Relaxed surfaces of CuBiF8 (P21/c)

Miller indices refer to the conventional cell with roughly a = 5.1 Å, b = 5.0 Å, c = 21.7 Å, beta = 90.7°. A slab's termination, or an adsorbate's site, needn't be the most stable one. Unless it was free, the lattice is the bulk crystal's, which may come from another functional.

A (001) slab (4 Bi, 4 Cu and 32 F atoms), relaxed in r2SCAN+rVV10:
40
Lattice="5.0261 0 0 0 5.0597 0 0 0 34.5604" pbc="T T F"
F 2.109 4.056 7.341
F 0.43 1.475 7.358
Bi 1.255 0.217 8.615
F 2.859 1.307 8.937
F 4.681 4.164 8.867
F 0.49 1.464 10.19
F 1.988 4.017 10.187
F 3.449 2.351 11.619
F 4.06 4.877 11.62
Cu 5.009 1.379 12
Cu 2.495 3.915 11.998
F 1.547 0.417 12.376
F 0.936 2.943 12.382
F 4.512 1.275 13.814
F 2.998 3.834 13.809
F 0.325 3.978 15.043
F 2.181 1.149 15.089
Bi 3.763 0.022 15.382
F 4.674 1.238 16.633
F 2.864 3.834 16.61
F 0.352 3.822 17.927
F 2.162 1.226 17.95
Bi 1.264 5.037 19.178
F 4.701 1.082 19.517
F 2.845 3.911 19.471
F 0.514 3.785 20.747
F 2.029 1.226 20.751
F 4.09 2.117 22.179
F 3.479 4.643 22.185
Cu 2.531 1.145 22.563
Cu 0.017 3.681 22.56
F 0.966 0.183 22.94
F 1.578 2.709 22.941
F 3.038 1.043 24.374
F 4.537 3.596 24.371
F 2.167 3.753 25.622
F 0.346 0.896 25.693
Bi 3.771 4.843 25.945
F 2.917 1.004 27.22
F 4.595 3.584 27.202

A (001) slab (8 Bi, 8 Cu and 64 F atoms), relaxed in r2SCAN+rVV10 with the first 44 atoms held:
80
Lattice="5.0261 0 0 0 5.0597 0 0 0 56.1937" pbc="T T F"
F 4.653 1.219 16.514
F 2.888 3.852 16.5
F 0.373 3.841 18.047
F 2.139 1.208 18.06
Bi 1.263 5.042 19.297
F 4.721 1.09 19.614
F 2.825 3.917 19.573
F 2.031 1.205 20.878
F 0.513 3.82 20.878
F 4.075 2.141 22.316
F 3.489 4.662 22.312
Cu 2.529 1.153 22.689
Cu 0.016 3.693 22.688
F 0.976 0.184 23.065
F 1.562 2.706 23.062
F 3.026 1.027 24.499
F 4.544 3.641 24.499
F 0.312 0.93 25.804
F 2.208 3.757 25.763
Bi 3.776 4.864 26.08
F 2.886 1.006 27.33
F 4.652 3.638 27.317
F 0.374 0.995 28.877
F 2.14 3.628 28.863
Bi 1.25 4.829 30.113
F 2.818 0.877 30.431
F 4.714 3.704 30.389
F 0.482 0.992 31.694
F 2.001 3.607 31.695
F 3.464 1.928 33.132
F 4.05 4.449 33.129
Cu 5.01 0.94 33.506
Cu 2.497 3.48 33.505
F 0.951 2.493 33.878
F 1.537 5.031 33.882
F 4.514 0.814 35.316
F 2.995 3.428 35.316
F 2.201 0.717 36.621
F 0.305 3.544 36.58
Bi 3.763 4.651 36.897
F 4.653 0.793 38.147
F 2.888 3.425 38.133
F 2.139 0.782 39.694
F 0.373 3.415 39.68
F 0.422 1.485 7.24
F 2.1 4.066 7.223
Bi 1.247 0.227 8.498
F 2.852 1.315 8.827
F 4.672 4.175 8.756
F 0.48 1.477 10.066
F 1.981 4.022 10.063
F 3.44 2.359 11.493
F 4.052 4.885 11.495
Cu 5 1.388 11.875
Cu 2.486 3.922 11.872
F 1.539 0.425 12.25
F 0.927 2.951 12.257
F 4.502 1.282 13.685
F 2.987 3.834 13.681
F 0.323 3.977 14.924
F 2.171 1.151 14.983
Bi 3.757 0.023 15.248
Bi 1.27 4.61 40.946
F 2.857 3.482 41.21
F 4.704 0.656 41.271
F 2.041 0.799 42.512
F 0.526 3.351 42.509
F 4.101 1.683 43.937
F 3.489 4.209 43.944
Cu 2.542 0.713 44.322
Cu 0.028 3.246 44.319
F 1.588 2.276 44.701
F 0.977 4.809 44.698
F 3.047 0.612 46.131
F 4.548 3.157 46.128
F 0.356 0.46 47.437
F 2.177 3.32 47.368
Bi 3.782 4.408 47.696
F 2.929 0.57 48.971
F 4.607 3.151 48.953
